Relaxed structures: Pm-3m SrMg(100) on Im-3m Nb(100)

5 cells of SrMg(100) on 8 of Nb(100), with [02-1] along [01-1]; the film is strained by −0.3% and −0.3% in the plane and +0.1% along its normal. The learned potential PET-MAD placed the film on the substrate, for up to three pairs of terminations. DFT then relaxed up to 6 Å on each side of the interface, with the rest of the substrate held and the rest of the film rigid, and the same atoms of each slab alone.

The interface (15 Mg, 56 Nb and 15 Sr atoms), relaxed in r2SCAN+rVV10:
86
Lattice="6.5885 6.5885 0 -6.5885 6.5885 0 0 0 35.84" pbc="T T F"
Nb -0.003 3.288 6.954
Nb -3.298 6.582 6.954
Nb -0.003 6.582 6.954
Nb 3.291 6.582 6.954
Nb -3.298 9.877 6.954
Nb -0.004 9.877 6.954
Nb 3.291 9.877 6.954
Nb -0.004 13.171 6.954
Nb 1.646 1.645 8.419
Nb -1.649 4.939 8.419
Nb 1.646 4.939 8.419
Nb 4.94 4.939 8.419
Nb -1.649 8.233 8.419
Nb 1.646 8.233 8.419
Nb 4.94 8.233 8.419
Nb 1.646 11.527 8.419
Nb 0.001 0.001 10.08
Nb -3.294 3.295 10.08
Nb 0 3.295 10.08
Nb 3.295 3.295 10.08
Nb -3.294 6.589 10.08
Nb 0 6.589 10.08
Nb 3.295 6.589 10.08
Nb 0 9.883 10.08
Nb -1.647 1.647 11.743
Nb 1.647 1.647 11.743
Nb -4.941 4.941 11.743
Nb -1.647 4.941 11.743
Nb 1.647 4.941 11.743
Nb 4.941 4.941 11.743
Nb -1.647 8.236 11.743
Nb 1.647 8.236 11.743
Nb 0.013 6.611 13.319
Nb 0.007 0.006 13.428
Nb 0.012 3.259 13.354
Nb 3.288 3.291 13.38
Nb -3.317 6.599 13.37
Nb 3.288 6.608 13.39
Nb 0.007 9.868 13.393
Nb 3.291 9.877 13.409
Nb -1.564 4.982 14.92
Nb 1.612 4.965 14.916
Nb -1.672 8.192 14.969
Nb -1.668 1.679 15.109
Nb -4.904 4.904 15.107
Nb 4.891 4.942 15.073
Nb -4.917 8.241 15.079
Nb 1.637 8.263 15.089
Nb 6.578 6.587 16.39
Nb -0.381 9.646 16.627
Nb 3.187 3.373 16.742
Nb 0.141 3.543 16.718
Nb -2.901 3.639 16.673
Nb 2.998 6.378 16.658
Nb -2.955 6.531 16.741
Nb -0.025 6.539 16.841
Mg 1.825 8.509 18.182
Mg 1.41 11.431 18.197
Mg -1.52 1.641 18.333
Mg -4.903 7.988 18.344
Mg 4.887 5.146 18.475
Sr 1.552 4.397 19.91
Sr -1.225 8.687 19.942
Sr -2.386 4.908 20.085
Sr -6.332 6.486 20.977
Sr 3.073 7.641 21.043
Mg 4.254 4.647 22.526
Mg -0.867 2.798 22.645
Mg -3.578 7.955 22.62
Mg 0.083 6.396 22.672
Mg 1.449 10.278 22.685
Sr 1.582 3.794 24.873
Sr -2.372 5.112 24.873
Sr -6.325 6.429 24.873
Sr 2.899 7.747 24.873
Sr -1.054 9.065 24.873
Mg -1.057 2.473 26.949
Mg 4.214 5.108 26.949
Mg 0.261 6.426 26.949
Mg -3.692 7.743 26.949
Mg 1.578 10.379 26.949
Sr 1.578 3.791 29.029
Sr -2.375 5.109 29.029
Sr -6.328 6.427 29.029
Sr 2.896 7.744 29.029
Sr -1.057 9.062 29.029

The strained slab of Pm-3m SrMg(100) alone (15 Mg and 15 Sr atoms), relaxed in r2SCAN+rVV10:
30
Lattice="6.5885 6.5885 0 -6.5885 6.5885 0 0 0 24" pbc="T T F"
Mg -1.069 2.678 6.707
Mg 4.306 5.017 6.702
Mg 0.066 6.313 6.709
Mg -3.549 7.647 6.723
Mg 1.659 10.531 6.713
Sr 2.896 7.736 8.704
Sr 1.625 3.787 8.77
Sr -6.323 6.484 8.768
Sr -0.997 9.067 8.795
Sr -2.376 5.11 8.889
Mg 4.235 5.128 10.93
Mg -1.044 2.466 10.953
Mg 0.307 6.434 10.955
Mg -3.677 7.77 10.968
Mg 1.587 10.378 10.958
Sr 1.598 3.799 13.031
Sr -2.355 5.117 13.031
Sr -6.308 6.434 13.031
Sr 2.916 7.752 13.031
Sr -1.037 9.07 13.031
Mg -1.041 2.478 15.107
Mg 4.23 5.113 15.107
Mg 0.277 6.431 15.107
Mg -3.676 7.748 15.107
Mg 1.595 10.384 15.107
Sr 1.594 3.796 17.187
Sr -2.359 5.114 17.187
Sr -6.312 6.432 17.187
Sr 2.912 7.749 17.187
Sr -1.041 9.067 17.187

The interface (15 Mg, 56 Nb and 15 Sr atoms), relaxed in r2SCAN+rVV10:
86
Lattice="6.5885 6.5885 0 -6.5885 6.5885 0 0 0 35.84" pbc="T T F"
Nb -0.003 3.288 6.606
Nb -3.298 6.582 6.606
Nb -0.003 6.582 6.606
Nb 3.291 6.582 6.606
Nb -3.298 9.877 6.606
Nb -0.004 9.877 6.606
Nb 3.291 9.877 6.606
Nb -0.004 13.171 6.606
Nb 1.646 1.645 8.072
Nb -1.649 4.939 8.072
Nb 1.646 4.939 8.072
Nb 4.94 4.939 8.072
Nb -1.649 8.233 8.072
Nb 1.646 8.233 8.072
Nb 4.94 8.233 8.072
Nb 1.646 11.527 8.072
Nb 0.001 0.001 9.732
Nb -3.294 3.295 9.732
Nb 0 3.295 9.732
Nb 3.295 3.295 9.732
Nb -3.294 6.589 9.732
Nb 0 6.589 9.732
Nb 3.295 6.589 9.732
Nb 0 9.883 9.732
Nb -1.647 1.647 11.396
Nb 1.647 1.647 11.396
Nb -4.941 4.941 11.396
Nb -1.647 4.941 11.396
Nb 1.647 4.941 11.396
Nb 4.941 4.941 11.396
Nb -1.647 8.236 11.396
Nb 1.647 8.236 11.396
Nb 0.035 0.045 13.003
Nb 3.247 6.623 13.003
Nb -3.331 9.836 13.003
Nb 0.044 9.846 13.004
Nb 0.005 3.275 13.054
Nb -3.299 6.607 13.056
Nb 0.019 6.593 13.056
Nb 3.275 9.876 13.054
Nb 4.942 4.94 14.493
Nb 1.632 4.793 14.688
Nb -1.651 4.943 14.664
Nb -4.927 5.089 14.679
Nb -1.5 8.22 14.684
Nb 4.793 8.249 14.682
Nb 1.648 1.65 14.816
Nb 1.648 8.232 14.817
Nb 3.215 6.14 16.191
Nb 6.155 6.681 16.186
Nb -2.84 9.799 16.194
Nb 0.091 10.327 16.189
Nb -0.359 3.173 16.322
Nb -3.426 3.642 16.324
Nb 0.13 6.237 16.328
Nb -2.956 6.727 16.329
Sr 2.023 3.675 18.794
Sr -5.354 6.154 18.821
Sr 3.695 7.838 18.802
Sr -0.414 8.627 18.811
Sr -1.658 4.941 19.106
Mg 4.906 4.927 20.894
Mg 1.109 6.318 21.048
Mg -0.267 2.176 21.059
Mg -3.06 7.685 21.054
Mg 2.19 10.113 21.065
Sr -1.658 4.928 23.12
Sr 2.284 3.642 23.168
Sr -5.61 6.202 23.16
Sr 3.65 7.565 23.169
Sr -0.379 8.872 23.16
Mg -0.342 2.288 25.323
Mg 0.975 6.241 25.323
Mg -2.978 7.559 25.323
Mg 2.293 10.194 25.323
Mg -1.66 11.512 25.323
Sr 2.29 3.602 27.417
Sr -1.663 4.92 27.417
Sr -5.616 6.237 27.417
Sr 3.608 7.555 27.417
Sr -0.345 8.873 27.417
Mg -0.344 2.283 29.47
Mg 0.974 6.236 29.47
Mg -2.979 7.554 29.47
Mg 2.292 10.189 29.47
Mg -1.661 11.507 29.47

The strained slab of Pm-3m SrMg(100) alone (15 Mg and 15 Sr atoms), relaxed in r2SCAN+rVV10:
30
Lattice="6.5885 6.5885 0 -6.5885 6.5885 0 0 0 24" pbc="T T F"
Sr 2.29 3.596 6.724
Sr -1.664 4.912 6.723
Sr -5.618 6.231 6.721
Sr 3.606 7.547 6.725
Sr -0.347 8.866 6.722
Mg -0.346 2.276 8.793
Mg 0.969 6.23 8.795
Mg -2.982 7.547 8.794
Mg 2.286 10.184 8.793
Mg -1.662 11.5 8.794
Sr 2.288 3.595 10.932
Sr -1.666 4.911 10.933
Sr -5.617 6.229 10.933
Sr 3.605 7.548 10.932
Sr -0.347 8.864 10.933
Mg -0.348 2.276 13.036
Mg 0.969 6.229 13.036
Mg -2.984 7.546 13.036
Mg 2.287 10.182 13.036
Mg -1.666 11.5 13.036
Sr 2.284 3.589 15.13
Sr -1.669 4.907 15.13
Sr -5.622 6.225 15.13
Sr 3.602 7.542 15.13
Sr -0.351 8.86 15.13
Mg -0.35 2.271 17.183
Mg 0.968 6.224 17.183
Mg -2.985 7.541 17.183
Mg 2.286 10.177 17.183
Mg -1.667 11.494 17.183
